Relaxed structures: Pm-3m CoAl(110) on Fm-3m TiC(100)

5 cells of CoAl(110) on 6 of TiC(100), with [1-1-2] along [01-3]; the film is strained by +3.0% and −2.9% in the plane and +0.5% along its normal. The learned potential PET-MAD placed the film on the substrate, for up to three pairs of terminations. DFT then relaxed up to 6 Å on each side of the interface, with the rest of the substrate held and the rest of the film rigid, and the same atoms of each slab alone.

The interface (30 Al, 36 C, 30 Co and 36 Ti atoms), relaxed in r2SCAN+rVV10:
132
Lattice="3.0589 6.1178 0 -6.1178 6.1178 0 0 0 36" pbc="T T F"
C -0.001 0 6.528
C -3.06 3.059 6.528
C -0.001 3.059 6.528
C -3.06 6.118 6.528
C -0.001 6.118 6.528
C -3.06 9.177 6.528
Ti -1.531 1.53 6.629
Ti -4.59 4.589 6.629
Ti -1.531 4.589 6.629
Ti 1.528 4.589 6.629
Ti -4.59 7.648 6.629
Ti -1.531 7.648 6.629
Ti -0.001 0.002 8.718
Ti -3.06 3.061 8.718
Ti -0.001 3.061 8.718
C -1.531 4.588 8.701
C 1.528 4.588 8.701
Ti -3.06 6.12 8.718
Ti -0.001 6.12 8.718
C -4.59 7.647 8.701
C -1.531 7.647 8.701
C 1.528 7.647 8.701
Ti -3.06 9.178 8.718
C -1.531 10.706 8.701
Ti -1.53 1.532 10.862
C 0 3.058 10.855
Ti -4.589 4.591 10.862
Ti -1.53 4.591 10.862
Ti 1.528 4.591 10.862
C -3.059 6.117 10.855
C 0 6.117 10.855
C 3.058 6.117 10.855
Ti -4.589 7.649 10.862
Ti -1.53 7.649 10.862
C -3.059 9.176 10.855
C 0 9.176 10.855
Ti -0.004 0.004 12.997
C -1.528 1.529 13.026
Ti -3.053 3.057 12.997
Ti -0.007 3.054 13.004
C -1.533 4.589 13.013
C 1.533 4.589 13.04
Ti -3.056 6.126 13.003
Ti -0.006 6.122 12.999
C -4.588 7.649 13.044
C -1.535 7.646 13.034
Ti -3.059 9.172 12.998
C -1.533 10.708 13.043
Ti -4.593 4.602 15.093
Ti -1.53 4.597 15.135
Ti 1.533 4.576 15.099
Ti -4.586 7.647 15.146
Ti 1.53 7.628 15.147
Ti -1.534 7.656 15.146
C 0.013 3.055 15.172
C -3.075 6.127 15.207
C 0.006 6.114 15.168
C -3.063 9.191 15.221
C -0.019 9.182 15.169
C -3.052 12.222 15.225
Ti -3.014 3.048 17.187
Ti -0.071 3.054 17.226
Ti -0.026 6.131 17.212
C -1.537 1.544 17.347
C -1.519 4.578 17.265
Ti -2.989 6.131 17.296
Ti 3.018 6.129 17.281
Ti -3.055 9.173 17.28
C -1.52 7.619 17.46
C -4.598 7.699 17.648
C 1.53 4.594 17.813
C -1.481 10.627 17.938
Co -1.719 1.926 19.334
Al -1.456 4.437 19.328
Co 0.946 3.226 19.393
Co -1.14 6.882 19.434
Co -2.942 10.614 19.41
Co -3.74 5.54 19.543
Al 1.058 5.661 19.567
Al -5.679 6.992 19.645
Al -3.257 7.929 19.587
Al -0.907 9.273 19.589
Al -0.503 2.605 21.428
Co -2.632 3.771 21.474
Al -4.815 5.001 21.546
Co -0.218 5.024 21.46
Al -2.344 6.207 21.472
Co 2.241 6.258 21.531
Al 0.104 7.469 21.461
Co -2.051 8.673 21.541
Al -4.167 9.924 21.495
Co -4.476 7.467 21.569
Co -1.728 1.954 23.48
Co 0.71 3.181 23.485
Al -1.424 4.397 23.493
Co -3.559 5.621 23.504
Al 1.01 5.625 23.501
Co -1.119 6.843 23.49
Al -5.714 6.852 23.524
Al -3.256 8.07 23.53
Al -0.801 9.291 23.504
Co -2.96 10.516 23.507
Al -0.507 2.562 25.51
Co -2.648 3.786 25.499
Al -4.789 5.009 25.51
Co -0.201 5.01 25.499
Al -2.342 6.233 25.51
Co 2.246 6.233 25.499
Co -4.483 7.457 25.499
Al 0.105 7.456 25.51
Co -2.036 8.68 25.499
Al -4.178 9.903 25.51
Co -1.73 1.951 27.468
Co 0.718 3.174 27.468
Al -1.424 4.398 27.508
Co -3.565 5.622 27.468
Al 1.023 5.621 27.508
Al -5.706 6.845 27.508
Co -1.118 6.845 27.468
Al -3.259 8.068 27.508
Al -0.812 9.292 27.508
Co -2.953 10.516 27.468
Co -2.647 3.786 29.412
Co -0.2 5.01 29.412
Co 2.248 6.233 29.412
Co -4.482 7.457 29.412
Co -2.035 8.68 29.412
Al -0.505 2.565 29.569
Al -4.788 5.012 29.569
Al -2.341 6.235 29.569
Al 0.106 7.459 29.569
Al -4.176 9.906 29.569

The strained slab of Pm-3m CoAl(110) alone (30 Al and 30 Co atoms), relaxed in r2SCAN+rVV10:
60
Lattice="3.0589 6.1178 0 -6.1178 6.1178 0 0 0 24" pbc="T T F"
Al -1.431 4.404 6.901
Al 1.016 5.628 6.9
Al -5.713 6.851 6.901
Al -3.266 8.075 6.901
Al -0.819 9.298 6.9
Co -1.737 1.957 7.08
Co 0.711 3.18 7.08
Co -3.572 5.627 7.08
Co -1.125 6.851 7.08
Co -2.96 10.522 7.08
Al -0.513 2.568 8.988
Co -2.655 3.792 9.012
Al -4.796 5.016 8.988
Co -0.207 5.016 9.012
Al -2.349 6.239 8.988
Co 2.24 6.239 9.012
Co -4.49 7.463 9.012
Al 0.099 7.463 8.988
Co -2.043 8.686 9.012
Al -4.184 9.91 8.988
Co -1.737 1.956 11.002
Co 0.71 3.18 11.002
Al -1.431 4.404 10.989
Co -3.572 5.627 11.002
Al 1.016 5.627 10.989
Al -5.713 6.851 10.989
Co -1.125 6.851 11.002
Al -3.266 8.074 10.989
Al -0.819 9.298 10.989
Co -2.961 10.521 11.002
Al -0.514 2.568 13.002
Co -2.655 3.792 12.991
Al -4.796 5.015 13.002
Co -0.208 5.015 12.991
Al -2.349 6.238 13.002
Co 2.24 6.239 12.991
Co -4.49 7.462 12.991
Al 0.098 7.462 13.002
Co -2.043 8.686 12.991
Al -4.184 9.909 13.002
Co -1.736 1.956 14.959
Co 0.711 3.18 14.959
Al -1.43 4.403 14.999
Co -3.572 5.627 14.959
Al 1.017 5.627 14.999
Al -5.713 6.85 14.999
Co -1.125 6.851 14.959
Al -3.266 8.074 14.999
Al -0.819 9.297 14.999
Co -2.96 10.521 14.959
Co -2.653 3.792 16.904
Co -0.206 5.015 16.904
Co 2.241 6.239 16.904
Co -4.489 7.462 16.904
Co -2.042 8.686 16.904
Al -0.512 2.57 17.061
Al -4.795 5.017 17.061
Al -2.347 6.241 17.061
Al 0.1 7.465 17.061
Al -4.183 9.912 17.061
